Relaxed structures from a DFT study of S substituting for Si at the coincidence interface of B20 CoSi(001) with Ru(0001)

They can include metastable forms and reference structures, such as a clean host or a free molecule. Learned potentials proposed many of the starting structures, and made any amorphous part.

A periodic cell (Co60Ru60SSi59), relaxed in r2SCAN with the first 35 atoms held:
180
Lattice="8.7644 4.3822 0 -4.3822 8.7644 0 -0.4454 -0.5317 22.0139" pbc="T T T"
Ru 6.152 5.039 18.235
Ru -1.704 7.624 18.247
Ru 2.967 8.652 18.239
Ru 4.85 10.353 18.237
Ru 2.068 1.656 18.336
Ru 1.381 4.234 18.259
Ru 0.808 6.862 18.334
Ru 5.459 7.745 18.303
Ru 2.334 11.246 18.254
Ru 4.05 3.344 18.369
Ru -1.215 5.095 18.37
Ru 0.221 9.456 18.442
Ru -0.606 2.473 18.492
Ru -0.081 -0.174 18.567
Ru 3.491 5.972 18.563
Si 1.518 5.778 20.31
Si -2.846 5.906 20.283
Si 5.727 5.969 20.322
Co 2.265 7.986 20.345
Si 1.44 10.272 20.301
Co 2.367 3.61 20.377
Co -2.054 3.701 20.404
Co 6.685 3.731 20.366
Co -2.191 8.228 20.38
Si 1.256 1.531 20.461
Si 0.102 3.701 20.8
Si 4.454 8.05 20.829
Si 0.047 8.065 20.764
Si 4.497 3.641 21.019
Co -0.761 5.935 21.112
Si -4.341 8.024 21.062
Co 3.595 10.253 21.07
Co -0.853 1.538 21.203
Co 3.602 5.895 21.247
Co -0.76 10.262 21.161
Co 1.809 5.433 0.416
Co -2.584 5.489 0.397
Co 6.185 5.481 0.449
Co 1.812 9.828 0.393
Co 1.788 1.102 0.494
Si 2.699 3.303 0.507
Si -1.69 7.718 0.457
Si 2.669 7.685 0.489
Si 7.051 7.73 0.501
Si 2.696 12.076 0.466
Si -0.331 5.506 1.232
Si 4.052 9.879 1.232
Si -0.353 1.137 1.29
Co 4.947 3.251 1.341
Si 4.06 5.501 1.307
Co -3.846 7.639 1.328
Co 0.547 7.638 1.337
Si -0.317 9.87 1.255
Co 0.55 3.271 1.367
Co 4.937 7.655 1.369
Co -1.654 4.204 2.618
Co 2.735 4.186 2.626
Co 7.111 4.181 2.611
Si -2.526 6.329 2.647
Co -1.648 8.565 2.609
Co 2.729 8.572 2.603
Si 1.86 1.951 2.681
Si 1.852 6.321 2.66
Si 6.236 6.33 2.68
Si 1.863 10.7 2.652
Co -0.394 1.995 3.538
Co 4.006 1.993 3.523
Si 0.484 4.136 3.483
Si 4.876 4.128 3.483
Co -0.387 6.367 3.518
Co 3.993 6.371 3.538
Si -3.894 8.514 3.465
Si 0.489 8.514 3.467
Si 4.862 8.523 3.482
Co 3.995 10.757 3.518
Co 1.796 1.074 4.789
Co 1.808 5.448 4.803
Co 6.184 5.449 4.811
Co -2.588 5.456 4.801
Si -1.706 7.688 4.83
Si 2.676 7.691 4.847
Co 1.81 9.837 4.795
Si -1.714 3.31 4.857
Si 2.682 3.307 4.865
Si 2.68 12.076 4.858
Si -0.335 1.118 5.671
Co 0.54 3.25 5.72
Co 4.919 3.263 5.729
Si -0.341 5.494 5.654
Si 4.043 5.489 5.678
Co -3.847 7.643 5.701
Co 0.547 7.634 5.695
Co 4.916 7.626 5.724
Si -0.32 9.89 5.655
Si 4.047 9.889 5.672
Co -1.642 8.589 6.906
Co -1.661 4.171 6.977
Co 2.745 4.169 7.01
Co 7.13 4.191 6.994
Co 2.724 8.562 6.973
Si 1.858 10.719 7.048
Si 1.867 1.934 7.078
Si 1.853 6.313 7.073
Si 6.237 6.299 7.092
Si -2.517 6.372 7.084
Si 0.502 4.144 7.826
Co -0.376 6.326 7.823
Si -3.853 8.53 7.823
Si 0.441 8.483 7.838
Si 4.831 8.497 7.835
Co -0.364 1.971 7.914
Co 3.981 1.97 7.929
Si 4.887 4.116 7.897
Co 3.993 6.346 7.906
Co 3.969 10.781 7.901
Co -2.636 5.365 9.102
Co 1.864 9.791 9.121
Co 1.827 5.407 9.219
Co 1.919 1.001 9.258
Si -1.729 3.242 9.289
Co 6.244 5.374 9.282
Si 2.708 7.675 9.354
Si 2.662 3.25 9.478
Si 2.727 12.018 9.62
Si -0.536 5.396 9.889
Co 0.532 7.53 9.924
Co -3.72 7.584 9.875
Si -0.202 1.074 10.029
Co 4.869 3.196 10.016
Co 0.453 3.342 9.989
Si 4.047 5.492 10.029
Co 4.92 7.623 10.017
Si -0.15 9.784 10.034
Si 4.007 9.856 10.056
S -1.678 7.855 10.306
Ru -1.718 3.599 11.808
Ru 2.979 4.43 11.814
Ru -2.304 6.194 11.868
Ru 2.363 7.124 11.902
Ru 1.852 9.752 11.902
Ru 0.439 5.353 11.984
Ru -2.921 8.919 11.975
Ru 3.813 11.517 12.014
Ru 3.506 1.899 12.065
Ru 5.674 3.653 12.149
Ru 7.585 5.36 12.107
Ru 5.093 6.222 12.1
Ru -0.206 8.027 12.149
Ru 4.456 8.828 12.128
Ru 0.965 2.675 12.154
Ru -1.201 5.07 14.045
Ru -0.017 -0.161 14.135
Ru -0.633 2.476 14.12
Ru 4.05 3.362 14.132
Ru 3.448 5.958 14.097
Ru 0.871 6.818 14.13
Ru -1.83 7.697 14.129
Ru 2.855 8.562 14.069
Ru 0.267 9.516 14.112
Ru 4.942 10.381 14.102
Ru 2.313 11.191 14.126
Ru 2.04 1.557 14.217
Ru 1.464 4.202 14.151
Ru 5.573 7.694 14.171
Ru 6.113 5.097 14.262
Ru 5.596 3.575 16.224
Ru 0.323 5.377 16.212
Ru -2.26 6.201 16.206
Ru -0.217 8.007 16.183
Ru 4.446 8.868 16.156
Ru 1.808 9.716 16.217
Ru 3.856 11.547 16.21
Ru -1.025 1.002 16.279
Ru 3.609 1.863 16.256
Ru 0.909 2.729 16.267
Ru -1.672 3.609 16.263
Ru 3.005 4.512 16.271
Ru 4.979 6.255 16.258
Ru 2.413 7.104 16.261
Ru -2.856 8.834 16.28

A periodic cell (Co60Ru60SSi59), relaxed in r2SCAN with the first 35 atoms held:
180
Lattice="8.7644 4.3822 0 -4.3822 8.7644 0 -0.4454 -0.5317 22.0139" pbc="T T T"
Ru 6.152 5.039 18.235
Ru -1.704 7.624 18.247
Ru 2.967 8.652 18.239
Ru 4.85 10.353 18.237
Ru 2.068 1.656 18.336
Ru 1.381 4.234 18.259
Ru 0.808 6.862 18.334
Ru 5.459 7.745 18.303
Ru 2.334 11.246 18.254
Ru 4.05 3.344 18.369
Ru -1.215 5.095 18.37
Ru 0.221 9.456 18.442
Ru -0.606 2.473 18.492
Ru -0.081 -0.174 18.567
Ru 3.491 5.972 18.563
Si 1.518 5.778 20.31
Si -2.846 5.906 20.283
Si 5.727 5.969 20.322
Co 2.265 7.986 20.345
Si 1.44 10.272 20.301
Co 2.367 3.61 20.377
Co -2.054 3.701 20.404
Co 6.685 3.731 20.366
Co -2.191 8.228 20.38
Si 1.256 1.531 20.461
Si 0.102 3.701 20.8
Si 4.454 8.05 20.829
Si 0.047 8.065 20.764
Si 4.497 3.641 21.019
Co -0.761 5.935 21.112
Si -4.341 8.024 21.062
Co 3.595 10.253 21.07
Co -0.853 1.538 21.203
Co 3.602 5.895 21.247
Co -0.76 10.262 21.161
Co 1.815 5.439 0.422
Co -2.576 5.494 0.401
Co 1.819 9.831 0.396
Co 1.795 1.107 0.498
Si 2.704 3.309 0.512
Co 6.19 5.486 0.453
Si -1.681 7.725 0.459
Si 2.675 7.689 0.494
Si 7.058 7.737 0.505
Si 2.701 12.082 0.468
Si -0.323 5.513 1.238
Si 4.06 9.887 1.23
Si -0.345 1.147 1.293
Co 4.951 3.26 1.345
Si 4.067 5.51 1.312
Co 0.553 7.643 1.348
Co -3.836 7.652 1.33
Si -0.309 9.878 1.258
Co 0.556 3.28 1.377
Co 4.942 7.662 1.373
Co -1.643 4.214 2.629
Co 2.746 4.2 2.637
Co 7.12 4.194 2.614
Si -2.507 6.345 2.647
Co -1.634 8.577 2.618
Co 2.742 8.58 2.614
Si 1.869 10.71 2.65
Si 1.871 1.963 2.689
Si 1.867 6.332 2.671
Si 6.25 6.344 2.684
Co -0.38 2.009 3.548
Co 4.017 2.005 3.534
Si 4.889 4.143 3.488
Si 0.498 4.152 3.495
Co -0.374 6.383 3.537
Si -3.877 8.537 3.467
Si 0.504 8.525 3.477
Si 4.879 8.542 3.482
Co 4.008 10.78 3.499
Co 4.015 6.394 3.56
Co 1.826 1.088 4.808
Co -2.572 5.472 4.812
Co 1.825 5.468 4.824
Co 6.203 5.467 4.821
Si -1.678 7.717 4.847
Co 1.826 9.853 4.801
Si 2.693 12.096 4.848
Si -1.696 3.324 4.872
Si 2.7 3.325 4.877
Si 2.695 7.709 4.859
Si 4.038 9.952 5.618
Si -0.308 1.133 5.679
Co 0.558 3.274 5.737
Co 4.937 3.277 5.734
Si -0.325 5.51 5.678
Si 4.065 5.502 5.689
Co -3.828 7.676 5.706
Co 0.579 7.652 5.727
Si -0.305 9.9 5.67
Co 4.936 7.663 5.791
Co -1.652 4.171 7
Co 2.775 4.19 7.029
Co 7.153 4.178 6.99
Si -2.483 6.405 7.026
Co -1.61 8.594 6.976
Co 2.83 8.587 7.007
Si 1.892 1.955 7.08
Si 1.882 6.332 7.1
Si 6.296 6.251 7.08
Si 1.884 10.729 7.057
Si 0.512 4.171 7.847
S 4.845 8.464 7.848
Co -0.335 1.987 7.923
Co 4.016 1.965 7.926
Si 4.915 4.107 7.912
Co -0.382 6.381 7.878
Co 4.036 6.384 7.915
Si -3.859 8.534 7.854
Si 0.519 8.499 7.852
Co 3.99 10.787 7.898
Co -2.652 5.388 9.053
Co 1.877 9.789 9.136
Co 1.93 1.022 9.227
Co 1.856 5.431 9.218
Si -1.647 3.23 9.333
Co 6.258 5.379 9.288
Si 2.688 3.263 9.453
Si -1.621 7.644 9.504
Si 2.733 7.687 9.502
Si 2.723 12.028 9.636
Co -3.765 7.63 9.921
Co 4.873 3.141 10.02
Co 0.499 3.381 10.006
Si -0.556 5.425 9.96
Si 4.076 5.488 10.032
Co 0.596 7.511 9.965
Co 4.969 7.654 9.963
Si -0.21 9.679 10.047
Si -0.156 1.089 10.056
Si 4.009 9.918 10.113
Ru -1.712 3.593 11.809
Ru 2.97 4.408 11.791
Ru -2.308 6.26 11.825
Ru 1.828 9.723 11.89
Ru 0.448 5.343 12.019
Ru 2.374 7.098 11.951
Ru -2.895 8.845 11.99
Ru 3.821 11.513 12.041
Ru 3.485 1.865 12.056
Ru 5.66 3.641 12.143
Ru 7.566 5.356 12.101
Ru 5.089 6.225 12.085
Ru -0.279 8.003 12.102
Ru 4.456 8.807 12.122
Ru 0.951 2.64 12.153
Ru -1.213 5.06 14.047
Ru -0.022 -0.162 14.132
Ru -0.64 2.467 14.116
Ru 4.041 3.35 14.12
Ru 1.464 4.186 14.149
Ru 3.451 5.943 14.105
Ru 0.844 6.835 14.119
Ru -1.83 7.682 14.096
Ru 2.856 8.555 14.073
Ru 0.249 9.488 14.09
Ru 4.935 10.359 14.103
Ru 2.296 11.182 14.122
Ru 2.034 1.545 14.219
Ru 5.568 7.691 14.172
Ru 6.102 5.089 14.26
Ru 3.608 1.856 16.245
Ru 5.592 3.569 16.221
Ru 0.32 5.375 16.199
Ru -2.26 6.201 16.195
Ru -0.229 8.005 16.183
Ru 4.445 8.863 16.164
Ru 1.8 9.708 16.21
Ru 3.852 11.539 16.192
Ru 0.905 2.724 16.267
Ru -1.675 3.604 16.264
Ru 3.003 4.503 16.269
Ru 7.736 5.378 16.278
Ru 4.977 6.249 16.258
Ru 2.406 7.098 16.26
Ru -2.855 8.825 16.276

A slab (Co60Ru60SSi59, net moment 4.8 μB), relaxed in r2SCAN with the first 35 atoms held:
180
Lattice="8.7644 4.3822 0 -4.3822 8.7644 0 0 0 33.05" pbc="T T F"
Ru 1.381 4.234 12.715
Ru 6.152 5.039 12.69
Ru -1.704 7.624 12.703
Ru 2.967 8.652 12.695
Ru 4.85 10.353 12.693
Ru 2.334 11.246 12.71
Ru 2.068 1.656 12.791
Ru 4.05 3.344 12.825
Ru -1.215 5.095 12.826
Ru 0.808 6.862 12.789
Ru 5.459 7.745 12.759
Ru -0.606 2.473 12.948
Ru 0.221 9.456 12.897
Ru 3.491 5.972 13.019
Ru 4.301 12.973 13.023
Si -2.846 5.906 14.739
Co 2.367 3.61 14.833
Co 6.685 3.731 14.821
Si 1.518 5.778 14.766
Si 5.727 5.969 14.778
Co 2.265 7.986 14.801
Co -2.191 8.228 14.836
Si 1.44 10.272 14.757
Si 1.256 1.531 14.917
Co 6.71 8.083 14.86
Si 0.047 8.065 15.22
Si 0.102 3.701 15.255
Si 4.454 8.05 15.285
Si 4.497 3.641 15.475
Co 3.595 10.253 15.525
Si 4.423 12.406 15.517
Co -0.761 5.935 15.567
Co -0.76 10.262 15.617
Co 3.602 5.895 15.703
Co 7.911 5.92 15.659
Ru 3.56 1.848 6.515
Ru 0.938 2.722 6.538
Ru -1.685 3.59 6.514
Ru 5.608 3.609 6.527
Ru 2.986 4.475 6.525
Ru 0.352 5.346 6.526
Ru 7.66 5.352 6.518
Ru -2.261 6.231 6.516
Ru 5.024 6.222 6.523
Ru 2.401 7.101 6.514
Ru -0.224 7.974 6.512
Ru -2.86 8.87 6.523
Ru 4.44 8.851 6.514
Ru 1.824 9.736 6.506
Ru 3.861 11.489 6.497
Ru 0.265 9.476 8.542
Ru 4.935 10.357 8.539
Ru 2.021 1.57 8.588
Ru -0.616 2.453 8.569
Ru 4.048 3.336 8.559
Ru 1.441 4.206 8.585
Ru -1.198 5.064 8.564
Ru 6.12 5.086 8.575
Ru 3.471 5.956 8.578
Ru 0.857 6.834 8.563
Ru -1.781 7.71 8.556
Ru 5.536 7.702 8.555
Ru 2.885 8.577 8.551
Ru 2.316 11.214 8.555
Ru 4.367 12.985 8.56
Ru 5.598 3.591 10.648
Ru -0.217 8.007 10.644
Ru 4.456 8.858 10.617
Ru 3.861 11.544 10.65
Ru 3.6 1.861 10.687
Ru 0.913 2.722 10.715
Ru -1.683 3.592 10.719
Ru 3.012 4.502 10.732
Ru 0.328 5.379 10.673
Ru 7.723 5.372 10.716
Ru -2.267 6.214 10.656
Ru 5.006 6.242 10.69
Ru 2.413 7.102 10.719
Ru -2.85 8.847 10.721
Ru 1.802 9.728 10.663
Co 1.347 4.91 16.892
Co 5.728 4.955 16.925
Si -2.144 7.192 16.928
Co 1.351 9.299 16.872
Co 5.714 9.343 16.877
Si 2.244 11.55 16.941
Si 2.248 2.776 16.979
Si 2.219 7.156 16.966
Si 6.598 7.202 16.971
Co -3.053 9.343 16.971
Si -0.787 4.981 17.712
Si -0.776 9.349 17.74
Si 3.592 9.355 17.719
Co 0.1 2.74 17.845
Co 4.496 2.72 17.819
Si 3.605 4.974 17.788
Si 7.958 4.991 17.772
Co 0.094 7.105 17.821
Co 4.486 7.123 17.85
Co 4.467 11.489 17.804
Co 2.276 3.663 19.103
Co 6.654 3.658 19.09
Si 1.4 5.796 19.149
Co -2.1 8.04 19.089
Co 2.27 8.047 19.083
Co 6.658 8.063 19.089
Si 1.405 10.175 19.14
Si 5.786 10.19 19.131
Si 1.405 1.423 19.169
Si 5.787 5.806 19.165
Si 0.031 3.615 19.971
Si 4.423 3.608 19.97
Co -0.84 5.849 20.004
Co 3.542 5.85 20.023
Co 7.923 5.854 20.025
Si 0.035 7.994 19.959
Si 4.411 8 19.965
Co -0.834 10.236 20.016
Co 3.541 10.233 20
Si 4.419 12.376 19.951
Si 2.222 2.791 21.349
Co 1.353 4.932 21.299
Co 5.741 4.933 21.303
Si -2.153 7.174 21.327
Si 2.223 7.172 21.34
Si 6.608 7.175 21.348
Co -3.035 9.314 21.301
Co 1.353 9.314 21.292
Co 5.739 9.314 21.283
Si 2.224 11.554 21.337
Si -0.788 4.979 22.146
Si -0.787 9.367 22.146
Si 3.595 9.36 22.136
Co 0.074 2.735 22.233
Co 4.467 2.747 22.223
Si 3.599 4.984 22.158
Si 7.974 4.985 22.17
Co 0.079 7.127 22.204
Co 4.47 7.13 22.213
Co 4.466 11.506 22.182
Co 2.288 3.672 23.494
Co 6.674 3.669 23.497
Co 2.29 8.05 23.483
Co -2.1 8.059 23.476
Co 6.668 8.052 23.502
Si 1.395 10.184 23.543
Si 5.783 10.194 23.521
Si 1.398 1.435 23.554
Si 1.399 5.817 23.554
Si 5.784 5.803 23.564
Si 4.43 12.361 24.305
Si 0.036 3.625 24.367
Si 4.417 3.615 24.378
Co -0.858 5.841 24.368
Co 3.542 5.838 24.387
Si 0.025 7.981 24.355
Si 4.409 7.995 24.365
Co -0.858 10.216 24.383
Co 3.539 10.225 24.363
Co 7.907 5.816 24.529
Co 1.367 9.268 25.641
Co 5.735 9.351 25.638
Co 1.393 4.925 25.663
Co 5.779 4.92 25.691
Co -3.015 9.296 25.656
Si 2.199 11.439 25.825
Si 2.286 2.805 25.889
Si -2.123 7.145 25.906
Si 2.267 7.145 25.929
Si 6.623 7.276 25.898
Co 4.447 2.694 26.5
Co 0.092 2.768 26.505
Si -0.76 4.96 26.548
Co 0.059 7.101 26.494
Co 4.455 7.112 26.491
Si -0.767 9.293 26.546
Si 3.596 9.313 26.527
Co 4.411 11.525 26.462
Si 3.628 4.917 26.557
S 8.24 5.009 26.762

A slab (Co60Ru60SSi59, net moment 0.4 μB), relaxed in r2SCAN with the first 35 atoms held:
180
Lattice="8.7644 4.3822 0 -4.3822 8.7644 0 0 0 33.05" pbc="T T F"
Ru 1.381 4.234 12.715
Ru 6.152 5.039 12.69
Ru -1.704 7.624 12.703
Ru 2.967 8.652 12.695
Ru 4.85 10.353 12.693
Ru 2.334 11.246 12.71
Ru 2.068 1.656 12.791
Ru 4.05 3.344 12.825
Ru -1.215 5.095 12.826
Ru 0.808 6.862 12.789
Ru 5.459 7.745 12.759
Ru -0.606 2.473 12.948
Ru 0.221 9.456 12.897
Ru 3.491 5.972 13.019
Ru 4.301 12.973 13.023
Si -2.846 5.906 14.739
Co 2.367 3.61 14.833
Co 6.685 3.731 14.821
Si 1.518 5.778 14.766
Si 5.727 5.969 14.778
Co 2.265 7.986 14.801
Co -2.191 8.228 14.836
Si 1.44 10.272 14.757
Si 1.256 1.531 14.917
Co 6.71 8.083 14.86
Si 0.047 8.065 15.22
Si 0.102 3.701 15.255
Si 4.454 8.05 15.285
Si 4.497 3.641 15.475
Co 3.595 10.253 15.525
Si 4.423 12.406 15.517
Co -0.761 5.935 15.567
Co -0.76 10.262 15.617
Co 3.602 5.895 15.703
Co 7.911 5.92 15.659
Ru 3.56 1.848 6.515
Ru 0.938 2.721 6.538
Ru -1.686 3.59 6.514
Ru 5.607 3.609 6.527
Ru 2.986 4.474 6.525
Ru 0.352 5.345 6.526
Ru 7.66 5.352 6.518
Ru -2.262 6.23 6.516
Ru 5.024 6.221 6.523
Ru 2.401 7.101 6.514
Ru -0.224 7.973 6.513
Ru -2.86 8.869 6.523
Ru 4.44 8.85 6.514
Ru 1.824 9.735 6.506
Ru 3.861 11.489 6.497
Ru 0.264 9.476 8.542
Ru 4.935 10.357 8.539
Ru 2.021 1.569 8.588
Ru -0.616 2.452 8.57
Ru 4.048 3.336 8.559
Ru 1.441 4.205 8.585
Ru -1.198 5.064 8.564
Ru 6.119 5.086 8.575
Ru 3.47 5.956 8.578
Ru 0.857 6.833 8.563
Ru -1.781 7.71 8.556
Ru 5.536 7.701 8.555
Ru 2.884 8.576 8.551
Ru 2.316 11.213 8.555
Ru 4.366 12.984 8.56
Ru 5.598 3.591 10.648
Ru -0.217 8.007 10.644
Ru 4.456 8.858 10.617
Ru 3.861 11.544 10.65
Ru 3.6 1.861 10.687
Ru 0.913 2.721 10.715
Ru -1.683 3.592 10.719
Ru 3.012 4.502 10.732
Ru 0.328 5.379 10.673
Ru 7.723 5.372 10.716
Ru -2.267 6.214 10.656
Ru 5.006 6.242 10.69
Ru 2.413 7.102 10.719
Ru -2.85 8.846 10.721
Ru 1.802 9.727 10.663
Co 1.347 4.908 16.892
Co 5.728 4.956 16.924
Si -2.144 7.193 16.93
Co 1.353 9.3 16.872
Co 5.712 9.342 16.88
Si 2.244 11.55 16.941
Si 2.251 2.776 16.979
Si 2.217 7.155 16.965
Si 6.597 7.201 16.969
Co -3.053 9.343 16.97
Si -0.787 4.985 17.713
Si -0.775 9.348 17.74
Si 3.591 9.358 17.72
Co 0.102 2.74 17.845
Co 4.498 2.72 17.818
Si 3.605 4.973 17.787
Si 7.959 4.989 17.772
Co 0.095 7.106 17.82
Co 4.486 7.122 17.849
Co 4.468 11.488 17.805
Co 2.276 3.663 19.101
Co 6.659 3.656 19.091
Si 1.399 5.796 19.149
Co -2.1 8.038 19.092
Co 2.274 8.048 19.082
Co 6.658 8.064 19.083
Si 1.411 10.177 19.139
Si 5.787 10.191 19.137
Si 1.406 1.42 19.169
Si 5.787 5.806 19.162
Si 0.029 3.62 19.969
Si 4.425 3.606 19.969
Co -0.844 5.85 20.013
Co 3.543 5.85 20.025
Co 7.924 5.859 20.022
Si 0.035 7.991 19.955
Si 4.408 8.003 19.964
Co -0.833 10.232 20.017
Co 3.548 10.241 20.013
Si 4.422 12.375 19.956
Si 2.225 2.791 21.343
Co 1.342 4.932 21.297
Co 5.734 4.939 21.297
Si -2.15 7.172 21.344
Si 2.22 7.171 21.33
Si 6.609 7.177 21.348
Co -3.035 9.304 21.302
Co 1.345 9.315 21.285
Co 5.732 9.303 21.298
Si 2.228 11.56 21.343
Co 4.471 2.74 22.207
Co 0.08 2.752 22.215
Si -0.784 4.989 22.167
Si 3.594 4.983 22.163
Si 7.973 4.989 22.161
Co 0.089 7.128 22.206
Co 4.473 7.14 22.226
Si -0.783 9.368 22.154
Si 3.605 9.382 22.16
Co 4.477 11.517 22.223
Co 2.29 8.073 23.43
Co 2.273 3.666 23.469
Co 6.671 3.674 23.493
Co -2.084 8.064 23.487
Co 6.642 8.068 23.495
Si 1.397 1.439 23.559
Si 1.408 5.845 23.604
Si 5.766 5.814 23.56
Si 1.405 10.201 23.569
Si 5.773 10.195 23.572
Co 3.526 5.829 24.344
Si 0.075 8.01 24.346
Si 0.013 3.611 24.363
Si 4.404 3.613 24.352
Co -0.853 5.86 24.388
Co 7.896 5.855 24.382
Si 4.336 7.979 24.444
Co -0.847 10.221 24.374
Co 3.534 10.245 24.408
Si 4.414 12.397 24.368
Co 1.351 4.849 25.652
Co 5.749 4.921 25.65
Co -2.985 9.29 25.651
Co 1.383 9.313 25.688
Co 5.776 9.306 25.683
Si 2.247 2.739 25.927
Si 6.578 7.131 25.984
Si -2.022 7.168 25.974
Si 2.282 11.573 25.972
Co 0.29 7.12 26.425
Co 0.035 2.702 26.496
Co 4.447 2.721 26.483
Si -0.758 4.92 26.541
Si 3.569 4.876 26.463
Si 7.995 4.939 26.54
Co 4.348 7.043 26.543
Si -0.771 9.327 26.549
Co 4.508 11.543 26.505
Si 3.703 9.459 26.6
S 2.383 7.938 27.405

A slab (Co60Ru60SSi59, net moment 4.8 μB), relaxed in r2SCAN with the first 35 atoms held:
180
Lattice="8.7644 4.3822 0 -4.3822 8.7644 0 0 0 33.05" pbc="T T F"
Ru 1.381 4.234 12.715
Ru 6.152 5.039 12.69
Ru -1.704 7.624 12.703
Ru 2.967 8.652 12.695
Ru 4.85 10.353 12.693
Ru 2.334 11.246 12.71
Ru 2.068 1.656 12.791
Ru 4.05 3.344 12.825
Ru -1.215 5.095 12.826
Ru 0.808 6.862 12.789
Ru 5.459 7.745 12.759
Ru -0.606 2.473 12.948
Ru 0.221 9.456 12.897
Ru 3.491 5.972 13.019
Ru 4.301 12.973 13.023
Si -2.846 5.906 14.739
Co 2.367 3.61 14.833
Co 6.685 3.731 14.821
Si 1.518 5.778 14.766
Si 5.727 5.969 14.778
Co 2.265 7.986 14.801
Co -2.191 8.228 14.836
Si 1.44 10.272 14.757
Si 1.256 1.531 14.917
Co 6.71 8.083 14.86
Si 0.047 8.065 15.22
Si 0.102 3.701 15.255
Si 4.454 8.05 15.285
Si 4.497 3.641 15.475
Co 3.595 10.253 15.525
Si 4.423 12.406 15.517
Co -0.761 5.935 15.567
Co -0.76 10.262 15.617
Co 3.602 5.895 15.703
Co 7.911 5.92 15.659
S 0.463 1.271 4.747
Ru 3.626 1.855 6.505
Ru 0.938 2.718 6.497
Ru -1.736 3.635 6.508
Ru 5.611 3.607 6.534
Ru 2.986 4.481 6.536
Ru 0.355 5.349 6.536
Ru 7.696 5.348 6.464
Ru -2.263 6.225 6.522
Ru 5.02 6.218 6.525
Ru 2.402 7.104 6.519
Ru -0.219 7.967 6.515
Ru 4.451 8.845 6.517
Ru -2.883 8.887 6.478
Ru 1.814 9.735 6.509
Ru 3.843 11.448 6.499
Ru 0.26 9.47 8.54
Ru 4.935 10.36 8.539
Ru 2.031 1.57 8.581
Ru -0.623 2.458 8.562
Ru 4.044 3.333 8.555
Ru 1.449 4.223 8.613
Ru -1.196 5.061 8.561
Ru 6.101 5.088 8.597
Ru 3.479 5.958 8.576
Ru 0.856 6.84 8.563
Ru -1.764 7.699 8.575
Ru 5.536 7.694 8.555
Ru 2.885 8.574 8.558
Ru 2.321 11.215 8.555
Ru 4.364 12.978 8.559
Ru 5.597 3.587 10.65
Ru 4.459 8.859 10.617
Ru 3.6 1.861 10.687
Ru 0.918 2.723 10.7
Ru -1.682 3.593 10.72
Ru 3.018 4.503 10.737
Ru 0.325 5.382 10.679
Ru 7.718 5.374 10.7
Ru -2.269 6.212 10.659
Ru 5.008 6.244 10.698
Ru 2.413 7.099 10.724
Ru -0.215 8.012 10.651
Ru -2.845 8.847 10.704
Ru 1.801 9.729 10.664
Ru 3.866 11.545 10.654
Co 1.347 4.913 16.891
Co 5.729 4.954 16.924
Si -2.147 7.192 16.928
Co 1.348 9.297 16.874
Co 5.713 9.344 16.877
Si 2.246 11.55 16.941
Si 2.247 2.777 16.978
Si 2.22 7.156 16.966
Si 6.598 7.202 16.971
Co -3.053 9.342 16.971
Si -0.789 4.979 17.712
Si -0.778 9.35 17.741
Si 3.592 9.357 17.72
Co 0.101 2.74 17.843
Co 4.497 2.717 17.816
Si 3.605 4.976 17.786
Si 7.959 4.99 17.773
Co 0.093 7.103 17.825
Co 4.487 7.124 17.848
Co 4.467 11.489 17.807
Co 2.277 3.664 19.1
Co 6.657 3.656 19.089
Si 1.402 5.796 19.149
Co -2.097 8.038 19.09
Co 2.269 8.049 19.082
Co 6.655 8.063 19.088
Si 1.407 10.177 19.144
Si 5.785 10.19 19.133
Si 1.403 1.422 19.168
Si 5.788 5.805 19.163
Si 0.029 3.617 19.965
Si 4.422 3.607 19.961
Co -0.845 5.856 20.005
Co 3.542 5.853 20.022
Co 7.921 5.851 20.027
Si 0.036 7.995 19.964
Si 4.411 8.002 19.965
Co -0.835 10.237 20.018
Co 3.545 10.236 20.009
Si 4.418 12.373 19.96
Si 2.222 2.79 21.344
Co 1.35 4.934 21.298
Co 5.73 4.918 21.298
Si -2.161 7.174 21.34
Si 2.223 7.176 21.34
Si 6.606 7.175 21.342
Co -3.038 9.309 21.297
Co 1.355 9.318 21.295
Co 5.733 9.317 21.289
Si 2.235 11.555 21.344
Si -0.791 4.99 22.149
Si -0.788 9.363 22.145
Co 4.471 2.748 22.23
Co 0.083 2.754 22.211
Si 3.597 4.992 22.159
Si 7.982 4.992 22.175
Co 0.083 7.126 22.207
Co 4.471 7.132 22.209
Si 3.598 9.373 22.151
Co 4.468 11.525 22.229
Co 2.298 3.671 23.482
Co 6.665 3.679 23.484
Co 2.292 8.049 23.483
Co -2.102 8.064 23.471
Co 6.655 8.063 23.478
Si 1.381 1.432 23.565
Si 1.397 5.816 23.558
Si 5.78 5.805 23.561
Si 1.405 10.19 23.554
Si 5.77 10.21 23.555
Si 0.029 3.626 24.344
Si 4.421 3.615 24.378
Co -0.866 5.841 24.378
Co 3.539 5.839 24.385
Co 7.911 5.861 24.411
Si 0.018 7.985 24.357
Si 4.411 7.992 24.368
Co -0.852 10.234 24.358
Co 3.535 10.226 24.378
Si 4.359 12.432 24.452
Co -2.955 9.32 25.635
Co 1.368 9.268 25.638
Co 5.75 9.304 25.649
Co 1.386 4.904 25.653
Co 5.763 4.894 25.673
Si 2.274 2.756 25.938
Si 2.257 7.137 25.915
Si -2.136 7.166 25.931
Si 6.62 7.165 25.867
Si 2.235 11.463 25.893
Co 0.07 2.69 26.447
Co 4.454 2.696 26.492
Si -0.762 4.928 26.538
Si 3.616 4.893 26.549
Co 0.063 7.086 26.483
Co 4.441 7.08 26.492
Si -0.767 9.294 26.538
Si 3.592 9.273 26.543
Co 4.43 11.446 26.529
